Relaxed structures: Ti2CTe2

In Ti2CTe2, one Te atom in 10 was replaced by P, As or Sb. All runs used one cell of 25 atoms, in which the atoms and the lattice relaxed.

P substituting for Te in Ti2CTe2 (I4/mmm), 1 in 10, relaxed in r2SCAN+rVV10:
{"group": "I4", "cell": {"a": 9.253, "c": 13.03}, "sites": [["C", "2a", 0, 0, 0.7031], ["C", "8c", 0.1001, 0.2998, 0.1978], ["P", "2a", 0, 0, 0.0854], ["Te", "2a", 0, 0, 0.3499], ["Te", "8c", 0.0969, 0.2962, 0.5513], ["Te", "8c", 0.1016, 0.3028, 0.8482], ["Ti", "4b", 0, 0.5, 0.1981], ["Ti", "8c", 0.0981, 0.8031, 0.1918], ["Ti", "8c", 0.1013, 0.8003, 0.7021]]}

P substituting for Te in Ti2CTe2 (I4/mmm), 1 in 10, relaxed in rVV10:
{"group": "I4", "cell": {"a": 9.322, "c": 13.08}, "sites": [["C", "2a", 0, 0, 0.7029], ["C", "8c", 0.0999, 0.2996, 0.1982], ["P", "2a", 0, 0, 0.0837], ["Te", "2a", 0, 0, 0.3515], ["Te", "8c", 0.0968, 0.2965, 0.5491], ["Te", "8c", 0.102, 0.3025, 0.8507], ["Ti", "4b", 0, 0.5, 0.1987], ["Ti", "8c", 0.0983, 0.8031, 0.191], ["Ti", "8c", 0.1009, 0.8003, 0.7022]]}

As substituting for Te in Ti2CTe2 (I4/mmm), 1 in 10, relaxed in r2SCAN+rVV10:
{"group": "I4", "cell": {"a": 9.254, "c": 13.049}, "sites": [["As", "2a", 0, 0, 0.0742], ["C", "2a", 0, 0, 0.702], ["C", "8c", 0.1, 0.2998, 0.1986], ["Te", "2a", 0, 0, 0.3497], ["Te", "8c", 0.0979, 0.2974, 0.5516], ["Te", "8c", 0.1013, 0.3017, 0.8485], ["Ti", "4b", 0, 0.5, 0.1988], ["Ti", "8c", 0.0988, 0.8022, 0.194], ["Ti", "8c", 0.1006, 0.8, 0.7015]]}

As substituting for Te in Ti2CTe2 (I4/mmm), 1 in 10, relaxed in rVV10:
{"group": "I4", "cell": {"a": 9.321, "c": 13.11}, "sites": [["As", "2a", 0, 0, 0.4711], ["C", "2a", 0, 0, 0.1015], ["C", "8c", 0.0998, 0.2997, 0.5989], ["Te", "2a", 0, 0, 0.7514], ["Te", "8c", 0.0981, 0.2978, 0.9494], ["Te", "8c", 0.1016, 0.3012, 0.2509], ["Ti", "4b", 0, 0.5, 0.0993], ["Ti", "8c", 0.0991, 0.802, 0.5938], ["Ti", "8c", 0.1001, 0.7999, 0.1014]]}

Sb substituting for Te in Ti2CTe2 (I4/mmm), 1 in 10, relaxed in r2SCAN+rVV10:
{"group": "I4", "cell": {"a": 9.251, "c": 13.137}, "sites": [["C", "2a", 0, 0, 0.0973], ["C", "8c", 0.0997, 0.2998, 0.5994], ["Sb", "2a", 0, 0, 0.4534], ["Te", "2a", 0, 0, 0.7502], ["Te", "8c", 0.0994, 0.2978, 0.2483], ["Te", "8c", 0.1016, 0.3015, 0.9523], ["Ti", "4b", 0, 0.5, 0.1003], ["Ti", "8c", 0.0994, 0.7997, 0.0991], ["Ti", "8c", 0.1, 0.8002, 0.6005]]}

Sb substituting for Te in Ti2CTe2 (I4/mmm), 1 in 10, relaxed in rVV10:
{"group": "I4", "cell": {"a": 9.316, "c": 13.241}, "sites": [["C", "2a", 0, 0, 0.0976], ["C", "8c", 0.0995, 0.2997, 0.599], ["Sb", "2a", 0, 0, 0.4509], ["Te", "2a", 0, 0, 0.752], ["Te", "8c", 0.0995, 0.2979, 0.2503], ["Te", "8c", 0.1019, 0.3013, 0.9505], ["Ti", "4b", 0, 0.5, 0.1001], ["Ti", "8c", 0.099, 0.7997, 0.0992], ["Ti", "8c", 0.1001, 0.8001, 0.6008]]}
